Relaxed structures from a DFT study of these cases:
- solid W(C6H5O)6 (C6H5O has SMILES [O-]c1ccccc1); molecular crystal, 4 formula units per primitive cell
- gaseous W(C6H5O)6 (C6H5O has SMILES [O-]c1ccccc1); 4 formula units per primitive cell

They can include metastable forms, forms that only their symmetry keeps from distorting, and reference structures, such as a clean host or a free molecule. Many lattices were held, and may come from another functional.

The crystal (W(C6H5O)6), relaxed in rev-vdW-DF2 with the lattice free:
{"group": "P2_1/c", "cell": {"a": 13.495, "b": 16.109, "c": 18.769, "beta": 133.56}, "sites": [["C", "4e", 0.0043, 0.5478, 0.395], ["C", "4e", 0.0144, 0.7407, 0.2251], ["C", "4e", 0.0167, 0.5985, 0.9632], ["C", "4e", 0.0455, 0.1619, 0.3083], ["C", "4e", 0.0648, 0.191, 0.7939], ["C", "4e", 0.0666, 0.5492, 0.9324], ["C", "4e", 0.0705, 0.6198, 0.4054], ["C", "4e", 0.0772, 0.0263, 0.9393], ["C", "4e", 0.0891, 0.6693, 0.0199], ["C", "4e", 0.1834, 0.1513, 0.3605], ["C", "4e", 0.1871, 0.5708, 0.9568], ["C", "4e", 0.2033, 0.2004, 0.8465], ["C", "4e", 0.2097, 0.6915, 0.0452], ["C", "4e", 0.2109, 0.6171, 0.4597], ["C", "4e", 0.2161, 0.2038, 0.1149], ["C", "4e", 0.2179, 0.0277, 0.9961], ["C", "4e", 0.2231, 0.2442, 0.5589], ["C", "4e", 0.2581, 0.6424, 0.0128], ["C", "4e", 0.2623, 0.2203, 0.38], ["C", "4e", 0.2736, 0.594, 0.6917], ["C", "4e", 0.2767, 0.6594, 0.7418], ["C", "4e", 0.2862, 0.5438, 0.5075], ["C", "4e", 0.2984, 0.2178, 0.2152], ["C", "4e", 0.3073, 0.5011, 0.2697], ["C", "4e", 0.3143, 0.1773, 0.6041], ["C", "4e", 0.3441, 0.5202, 0.741], ["C", "4e", 0.3444, 0.5384, 0.2237], ["C", "4e", 0.3498, 0.6508, 0.842], ["C", "4e", 0.3505, 0.5344, 0.3559], ["C", "4e", 0.3889, 0.2145, 0.7597], ["C", "4e", 0.3976, 0.1625, 0.7043], ["C", "4e", 0.4168, 0.5119, 0.8407], ["C", "4e", 0.4197, 0.5767, 0.8917], ["C", "4e", 0.4267, 0.6094, 0.265], ["C", "4e", 0.4313, 0.6063, 0.3958], ["C", "4e", 0.4699, 0.6439, 0.3507], ["H", "4e", 0.0108, 0.0066, 0.389], ["H", "4e", 0.0155, 0.6783, 0.3711], ["H", "4e", 0.0174, 0.6083, 0.2087], ["H", "4e", 0.0181, 0.1294, 0.7672], ["H", "4e", 0.0235, 0.0826, 0.929], ["H", "4e", 0.051, 0.7073, 0.045], ["H", "4e", 0.0778, 0.0817, 0.5561], ["H", "4e", 0.1057, 0.0487, 0.1494], ["H", "4e", 0.1232, 0.7481, 0.2683], ["H", "4e", 0.1449, 0.1515, 0.0802], ["H", "4e", 0.1583, 0.2443, 0.9803], ["H", "4e", 0.2171, 0.6006, 0.6137], ["H", "4e", 0.2249, 0.7182, 0.7053], ["H", "4e", 0.2269, 0.534, 0.9323], ["H", "4e", 0.232, 0.0902, 0.3859], ["H", "4e", 0.2445, 0.0551, 0.7384], ["H", "4e", 0.2665, 0.1475, 0.8623], ["H", "4e", 0.2681, 0.746, 0.0906], ["H", "4e", 0.276, 0.085, 0.032], ["H", "4e", 0.2931, 0.1771, 0.259], ["H", "4e", 0.3093, 0.5126, 0.1557], ["H", "4e", 0.3215, 0.1365, 0.5613], ["H", "4e", 0.3225, 0.5059, 0.3928], ["H", "4e", 0.3433, 0.0302, 0.2017], ["H", "4e", 0.3962, 0.5431, 0.552], ["H", "4e", 0.4576, 0.6386, 0.2303], ["H", "4e", 0.4663, 0.1995, 0.1167], ["H", "4e", 0.4699, 0.1109, 0.7409], ["H", "4e", 0.4725, 0.0456, 0.3794], ["H", "4e", 0.4767, 0.5712, 0.9697], ["O", "4e", 0.2711, 0.6867, 0.464], ["O", "4e", 0.351, 0.7156, 0.8886], ["O", "4e", 0.3757, 0.6636, 0.0367], ["O", "4e", 0.3966, 0.2081, 0.4315], ["O", "4e", 0.4701, 0.1971, 0.8566], ["O", "4e", 0.4752, 0.64, 0.4802], ["W", "4e", 0.4364, 0.7389, 0.515]]}

A free molecule (36 C, 30 H, 6 O and 1 W atoms), relaxed in rev-vdW-DF2:
73
pbc="F F F"
H 3.066 4.075 -4.518
H -3.294 4.049 -4.378
H 5.163 -4.458 0.111
H -3.839 -5.592 -1.453
H 3.939 2.052 5.329
H -5.042 0.163 4.592
H 2.834 5.195 -2.302
H 2.333 1.708 -4.788
H -2.509 4.552 -2.067
H -3.029 1.748 -5.3
H 5.469 -1.987 0.247
H 2.941 -5.397 -0.516
H -2.373 -4.257 -2.961
H -4.005 -4.989 0.961
H 4.157 -0.402 4.942
H 2.398 3.395 3.905
H -2.815 0.929 5.408
H -5.407 -0.205 2.153
H 1.859 3.946 -0.368
H 1.361 0.467 -2.856
H -1.451 2.766 -0.685
H -1.969 -0.04 -3.91
H 3.551 -0.461 -0.244
H 1.026 -3.863 -1.004
H -1.071 -2.328 -2.061
H -2.702 -3.047 1.857
H 2.83 -1.503 3.125
H 1.072 2.291 2.102
H -0.955 1.325 3.784
H -3.544 0.194 0.536
O 1.021 1.502 -0.437
O -1.071 0.272 -1.506
O 1.152 -1.247 -0.925
O -1.116 -1.556 0.474
O 1.168 -0.302 1.561
O -1.145 1.005 1.19
C 2.643 3.532 -3.671
C -2.834 3.266 -3.773
C 4.327 -3.79 -0.104
C -3.27 -4.749 -1.058
C 3.359 1.568 4.541
C -4.23 0.337 3.884
C 2.511 4.16 -2.429
C 2.232 2.206 -3.821
C -2.393 3.547 -2.478
C -2.684 1.976 -4.29
C 4.498 -2.405 -0.028
C 3.082 -4.315 -0.458
C -2.447 -4 -1.902
C -3.362 -4.41 0.296
C 3.48 0.192 4.323
C 2.495 2.32 3.742
C -2.982 0.769 4.341
C -4.434 0.131 2.517
C 1.969 3.473 -1.346
C 1.685 1.503 -2.748
C -1.799 2.556 -1.697
C -2.094 0.974 -3.524
C 3.435 -1.545 -0.3
C 2.008 -3.469 -0.736
C -1.714 -2.92 -1.41
C -2.64 -3.334 0.806
C 2.746 -0.432 3.318
C 1.748 1.713 2.732
C -1.939 0.996 3.444
C -3.402 0.351 1.607
C 1.55 2.146 -1.508
C -1.646 1.267 -2.229
C 2.191 -2.084 -0.653
C -1.812 -2.591 -0.049
C 1.876 0.33 2.524
C -2.154 0.784 2.077
W 0.001 -0.053 0.058

A free molecule (36 C, 30 H, 6 O and 1 W atoms), relaxed in rev-vdW-DF2:
73
pbc="F F F"
H -0.849 -1.14 -6.057
H -5.425 -4.648 -0.568
H 5.548 0.561 -2.759
H 4.752 -3.585 3.99
H 0.042 5.496 -2.916
H -2.561 4.879 4.582
H -0.885 1.234 -5.288
H -1.031 -2.981 -4.384
H -5.511 -2.164 -0.406
H -3.307 -5.85 -0.033
H 3.644 -0.321 -4.109
H 5.353 0.669 -0.275
H 4.342 -1.323 4.955
H 3.267 -4.447 2.185
H 2.173 4.203 -2.808
H -1.86 4.865 -1.431
H -0.226 4.048 4.334
H -4.435 3.647 3.492
H -1.095 1.758 -2.856
H -1.237 -2.453 -1.959
H -3.483 -0.88 0.277
H -1.279 -4.558 0.659
H 1.554 -1.083 -2.977
H 3.264 -0.089 0.85
H 2.447 0.072 4.105
H 1.383 -3.047 1.335
H 2.394 2.284 -1.226
H -1.637 2.947 0.142
H 0.241 1.999 2.988
H -3.962 1.588 2.151
O -1.274 -0.01 -0.952
O -1.149 -1.983 0.863
O 1.139 -1.033 -0.405
O 0.811 -0.621 2.226
O 0.526 1.45 0.388
O -1.616 0.577 1.747
C -0.943 -0.909 -4.995
C -4.538 -4.088 -0.266
C 4.634 0.225 -2.266
C 3.927 -2.974 3.621
C 0.141 4.658 -2.224
C -2.359 3.981 3.996
C -0.966 0.421 -4.563
C -1.045 -1.939 -4.057
C -4.586 -2.695 -0.175
C -3.351 -4.761 0.033
C 3.568 -0.271 -3.021
C 4.524 0.286 -0.874
C 3.697 -1.705 4.162
C 3.093 -3.456 2.609
C 1.335 3.935 -2.161
C -0.924 4.303 -1.392
C -1.05 3.514 3.856
C -3.409 3.29 3.384
C -1.087 0.725 -3.209
C -1.161 -1.653 -2.697
C -3.459 -1.967 0.207
C -2.216 -4.051 0.418
C 2.398 -0.703 -2.399
C 3.358 -0.138 -0.235
C 2.645 -0.92 3.695
C 2.037 -2.684 2.128
C 1.471 2.864 -1.279
C -0.807 3.232 -0.507
C -0.778 2.369 3.109
C -3.156 2.143 2.635
C -1.176 -0.316 -2.274
C -2.27 -2.652 0.499
C 2.292 -0.628 -1.003
C 1.819 -1.409 2.672
C 0.393 2.508 -0.456
C -1.838 1.687 2.492
W -0.273 -0.283 0.676
